Relaxed structures from a DFT study of the aqueous equilibrium [Sc(H2O)7]³⁺ + H2PO4⁻ ⇌ [Sc(H2PO4)(H2O)5]²⁺ + 2 H2O; ligand, in any protonation state: phosphate

They can include metastable forms and fragments. Learned potentials proposed many of the starting structures.

A dissolved species (14 H, 10 O, 1 P and 1 Sc atoms, charge +2, singlet), relaxed in B3LYP-D4 in a continuum of water:
26
pbc="F F F"
Sc 0.633 0.042 -0.159
O -1.13 0.961 0.396
P -2.621 0.674 0.29
O -2.83 -0.483 1.383
O -3.117 0.29 -1.059
O -3.451 1.928 0.794
O -0.618 -0.353 -1.917
O -0.271 -1.618 0.931
O 1.619 -1.683 -1.221
O 2.377 -0.461 1.102
O 1.771 1.119 -1.681
O 1.231 1.884 0.927
H -3.706 -0.908 1.38
H -3.227 2.251 1.685
H -1.595 -0.215 -1.826
H -0.473 -1.157 -2.44
H 0.222 -2.266 1.457
H -1.161 -1.516 1.324
H 2.585 -1.669 -1.319
H 1.391 -2.582 -0.932
H 2.665 -1.385 1.17
H 2.46 -0.08 1.991
H 1.943 0.715 -2.547
H 2.564 1.628 -1.445
H 0.612 2.629 0.861
H 2.126 2.254 0.852

A dissolved species (16 H, 11 O, 1 P and 1 Sc atoms, charge +2, singlet), relaxed in B3LYP-D4 in a continuum of water:
29
pbc="F F F"
Sc -0.15 -0.563 0.072
O 0.595 1.182 -0.804
P 0.776 2.646 -0.43
O 0.481 2.946 1.005
O 2.232 3.11 -0.884
O -0.146 3.571 -1.33
O -0.203 -2.855 -0.293
O -2.17 -0.876 -0.797
O -1.011 -1.508 1.917
O 0.968 0.354 1.848
O -1.603 0.995 0.995
O 1.933 -1.343 0.107
O 0.14 -0.978 -2.144
H 2.961 2.579 -0.518
H -0.083 3.419 -2.29
H -1.073 -3.284 -0.303
H 0.353 -3.399 0.288
H -2.914 -1.094 -0.212
H -2.25 -1.45 -1.575
H -1.578 -0.909 2.431
H -1.494 -2.347 1.849
H 0.702 0.069 2.736
H 0.924 1.338 1.845
H -1.147 1.836 1.212
H -2.347 1.244 0.424
H 2.589 -0.743 0.496
H 2.324 -1.706 -0.703
H 0.759 -0.361 -2.566
H 0.432 -1.874 -2.376

A dissolved species (12 H, 9 O, 1 P and 1 Sc atoms, charge +2, singlet), relaxed in B3LYP-D4 in a continuum of water:
23
pbc="F F F"
Sc -0.455 0.23 0.579
O 2.103 -2.06 -1.859
P 1.284 -0.715 -2.082
O 0.185 -0.792 -1.021
O 2.117 0.519 -2.04
O 0.631 -0.813 -3.527
O -2.042 -1.173 0.921
O 0.954 1.741 0.019
O -1.946 1.453 -0.362
O 0.955 -0.822 1.815
O -0.886 1.273 2.418
H -2.089 -2.054 0.514
H -1.428 2.077 2.465
H 1.455 -1.581 1.471
H -1.812 2.396 -0.556
H 1.497 2.212 0.672
H -2.901 1.311 -0.252
H 2.867 -2.182 -2.449
H 1.543 1.464 -0.739
H 0.858 -0.951 2.773
H -0.342 1.244 3.223
H -2.624 -1.179 1.7
H 0.078 -1.599 -3.685

A dissolved species (14 H, 10 O, 1 P and 1 Sc atoms, charge +2, singlet), relaxed in B3LYP-D4 in a continuum of water:
26
pbc="F F F"
Sc 0.61 -0.079 0.2
O -1.396 -0.536 0.454
P -2.725 0.138 0.149
O -2.886 -0.101 -1.43
O -2.829 1.574 0.527
O -3.909 -0.653 0.848
O 2.172 0.436 1.67
O 2.048 1.287 -0.856
O 1.924 -1.616 -0.657
O -0.153 1.875 0.733
O -0.109 -0.154 -1.876
O 0.535 -1.644 1.763
H 2.804 0.88 -1.311
H 0.341 0.294 -2.609
H 2.908 1.013 1.412
H 2.324 -1.48 -1.532
H -1.134 2.019 0.689
H -0.245 -2.222 1.731
H -3.606 0.391 -1.861
H 2.479 -0.111 2.41
H 1.295 -2.206 1.986
H 1.685 1.944 -1.473
H 0.295 2.715 0.548
H -3.957 -1.604 0.641
H 2.6 -2.045 -0.107
H -1.072 -0.116 -2.049

A dissolved species with 12 outer waters (36 H, 21 O, 1 P and 1 Sc atoms, charge +2, singlet), relaxed in B3LYP-D4 in a continuum of water:
59
pbc="F F F"
Sc -0.217 -0.726 0.541
O 2.461 -3.238 -1.777
P 1.459 -2.046 -2.054
O 0.474 -1.958 -0.887
O 2.202 -0.748 -2.283
O 0.69 -2.533 -3.328
O -1.859 -1.82 1.38
O 1.196 0.658 -0.206
O -1.729 0.034 -0.776
O 1.099 -1.757 1.881
O -0.42 0.753 2.14
H -1.749 -2.276 2.262
H -1.271 1.27 2.199
H 1.981 -2.073 1.549
H -1.559 0.884 -1.305
H 1.389 1.567 0.123
H -2.633 0.091 -0.379
H 2.877 -3.157 -0.87
H 1.716 0.416 -1.004
H 1.17 -1.44 2.809
H -0.18 0.412 3.035
H -2.713 -1.328 1.388
H -0.266 -2.143 -3.371
O -2.621 2.255 1.923
H -2.939 2.788 2.667
H -2.232 2.894 1.274
O -3.838 0.022 0.912
H -3.588 0.879 1.333
H -4.798 0.036 0.787
O -1.262 2.188 -2.135
H -0.39 2.042 -2.565
H -1.139 2.859 -1.426
O -1.216 3.791 0.119
H -1.357 4.748 0.061
H -0.32 3.671 0.514
O 4.444 -0.505 -0.628
H 3.711 -0.519 -1.286
H 4.368 0.354 -0.186
O 3.37 -2.609 0.675
H 4.012 -3.156 1.153
H 3.87 -1.814 0.343
O 0.984 1.366 -3.577
H 1.671 1.938 -3.95
H 1.458 0.598 -3.176
O -1.485 -3.107 3.686
H -1.891 -2.679 4.457
H -0.533 -3.101 3.874
O -1.113 0.477 -5.126
H -0.338 0.857 -4.646
H -1.755 1.2 -5.182
O 1.137 2.92 1.212
H 0.72 2.297 1.843
H 1.84 3.379 1.698
O 0.65 -0.532 4.291
H 1.301 -0.069 4.841
H 0.095 -1.031 4.912
O -1.647 -1.484 -3.327
H -1.727 -1.054 -2.452
H -1.561 -0.739 -3.977

A dissolved species with 12 outer waters (38 H, 22 O, 1 P and 1 Sc atoms, charge +2, singlet), relaxed in B3LYP-D4 in a continuum of water:
62
pbc="F F F"
Sc 0.574 0.347 -1.033
O -1.302 1.027 -0.411
P -2.718 0.467 -0.356
O -2.67 -0.568 0.859
O -3.158 -0.199 -1.632
O -3.745 1.59 0.011
O -0.738 -0.134 -2.747
O 0.029 -1.174 0.503
O 1.563 -1.49 -1.893
O 2.601 0.079 -0.019
O 1.683 1.249 -2.693
O 0.966 2.279 -0.189
H -3.458 -1.219 0.943
H -3.536 2.144 0.86
H -1.699 -0.251 -2.519
H -0.499 -0.825 -3.383
H 0.241 -2.124 0.286
H -0.917 -1.145 0.767
H 1.671 -1.51 -2.868
H 1.27 -2.374 -1.573
H 2.901 -0.817 -0.243
H 2.509 0.091 0.966
H 1.764 0.656 -3.477
H 2.608 1.508 -2.456
H 0.365 2.697 0.481
H 1.814 2.797 -0.172
O 4.155 1.732 -1.639
H 3.895 1.067 -0.966
H 4.998 1.434 -2.013
O 3.183 3.815 -0.18
H 3.606 3.872 0.69
H 3.751 3.205 -0.703
O -3.199 2.908 2.125
H -3.052 2.15 2.745
H -2.285 3.242 1.964
O -4.676 -2.168 1.037
H -4.988 -2.189 0.093
H -4.412 -3.077 1.246
O -2.484 0.625 3.494
H -1.554 0.915 3.632
H -2.473 0.136 2.648
O -5.309 -1.863 -1.578
H -5.135 -2.628 -2.147
H -4.529 -1.265 -1.696
O 0.102 1.658 3.721
H 0.745 0.996 3.364
H 0.442 1.924 4.589
O -0.501 3.436 1.764
H -0.164 4.327 1.949
H -0.222 2.878 2.536
O 2.739 -4.823 0.934
H 3.609 -4.62 0.554
H 2.806 -4.541 1.86
O 1.691 -0.2 2.522
H 1.023 -0.695 1.995
H 2.101 -0.852 3.112
O 1.882 -0.788 -4.541
H 2.716 -0.928 -5.016
H 1.185 -0.909 -5.205
O 0.733 -3.58 -0.396
H 1.454 -4.058 0.09
H 0.049 -4.236 -0.597

A dissolved species with 12 outer waters (40 H, 23 O, 1 P and 1 Sc atoms, charge +2, singlet), relaxed in B3LYP-D4 in a continuum of water:
65
pbc="F F F"
Sc -0.66 -0.345 0.206
O -0.099 1.347 -0.863
P -0.115 2.864 -0.931
O -1.119 3.515 -0.016
O 1.358 3.383 -0.651
O -0.416 3.338 -2.404
O -0.162 -2.674 0.507
O -2.343 -1.484 -0.747
O -1.736 -1.162 2.068
O -0.171 0.894 1.961
O -2.486 1.07 0.405
O 1.563 -0.572 0.527
O 0.031 -0.976 -1.901
H 1.908 2.795 -0.044
H -0.006 2.761 -3.136
H -0.96 -3.2 0.674
H 0.39 -2.78 1.315
H -2.901 -2.03 -0.148
H -2.96 -0.911 -1.26
H -2.151 -0.443 2.568
H -2.434 -1.841 1.924
H 0.232 0.516 2.779
H -0.284 1.856 2.132
H -2.153 1.996 0.41
H -3.03 1.014 -0.412
H 2.019 0.297 0.676
H 2.111 -1.052 -0.143
H 0.809 -0.429 -2.157
H 0.304 -1.912 -2.034
O -0.293 3.582 2.528
H -1.018 3.835 3.118
H -0.629 3.72 1.602
O 0.516 1.77 -4.256
H 1.224 1.259 -3.812
H -0.253 1.152 -4.272
O -1.627 0.062 -3.842
H -1.853 -0.586 -4.526
H -1.093 -0.433 -3.173
O 3.139 -1.864 -1.31
H 2.561 -2.618 -1.57
H 3.981 -2.245 -1.022
O 1.606 -2.278 2.645
H 1.814 -1.625 1.934
H 2.404 -2.818 2.752
O 2.183 2.521 3.431
H 1.348 2.983 3.206
H 1.892 1.663 3.804
O 1.042 -3.531 -1.803
H 0.618 -3.516 -0.916
H 0.816 -4.378 -2.213
O 1.113 -0.037 4.179
H 0.575 -0.191 4.97
H 1.34 -0.929 3.826
O -3.645 0.524 -2.054
H -4.541 0.5 -2.421
H -3.021 0.462 -2.819
O 2.383 0.457 -2.578
H 2.438 1.102 -1.856
H 2.851 -0.34 -2.242
O -3.593 -2.982 1.199
H -3.433 -3.938 1.242
H -4.531 -2.865 1.416
O 2.776 1.814 0.912
H 3.732 1.846 0.75
H 2.64 2.085 1.865

A dissolved species with 12 outer waters (40 H, 23 O, 1 P and 1 Sc atoms, charge +2, singlet), relaxed in B3LYP-D4 in a continuum of water:
65
pbc="F F F"
Sc -0.117 -0.245 -0.536
O -1.735 0.995 -0.506
P -3.124 1.419 -0.945
O -4.15 1.059 0.225
O -3.57 0.807 -2.245
O -3.175 2.989 -0.985
O -1.365 -0.763 -2.553
O -1.349 -2.024 -0.07
O 0.837 -2.047 -1.723
O 1.679 -0.972 0.566
O 1 0.718 -2.137
O 0.759 1.794 0.294
H -4.2 0.065 0.374
H -2.303 3.424 -0.682
H -2.213 -0.255 -2.584
H -1.62 -1.696 -2.488
H -0.915 -2.625 0.578
H -2.287 -1.886 0.211
H 1.817 -1.989 -1.767
H 0.651 -2.904 -1.309
H 2.467 -1.182 0.007
H 2.017 -0.622 1.43
H 0.91 0.368 -3.057
H 1.958 0.94 -2.016
H 0.597 1.627 1.24
H 1.698 2.102 0.233
O -0.545 0.028 1.718
H -0.284 -0.587 2.439
H -1.363 0.49 2.025
O 2.582 -0.323 3.034
H 3.351 -0.887 3.214
H 1.825 -0.764 3.488
O 3.436 2.292 3.022
H 4.306 2.304 3.448
H 3.111 1.365 3.121
O 3.51 -1.48 -1.342
H 3.751 -0.55 -1.571
H 4.336 -1.98 -1.261
O 0.375 -0.254 -4.608
H -0.38 -0.574 -4.065
H 0.864 -1.055 -4.854
O 3.655 1.178 -1.803
H 4.138 1.64 -2.504
H 3.685 1.763 -1.006
O -4.878 -1.612 -2.144
H -4.439 -0.736 -2.273
H -4.428 -2.213 -2.757
O 3.314 2.739 0.373
H 3.458 2.6 1.349
H 3.349 3.697 0.231
O -2.696 1.423 2.645
H -3.143 0.999 3.393
H -3.34 1.385 1.909
O 0.455 -3.323 1.541
H 0.844 -4.194 1.371
H 1.066 -2.664 1.143
O -4.006 -1.582 0.395
H -4.519 -2.096 1.037
H -4.388 -1.78 -0.503
O -0.915 3.982 -0.194
H -0.31 3.211 -0.065
H -0.486 4.535 -0.865
O 0.315 -1.684 3.716
H -0.204 -1.903 4.504
H 0.327 -2.486 3.144
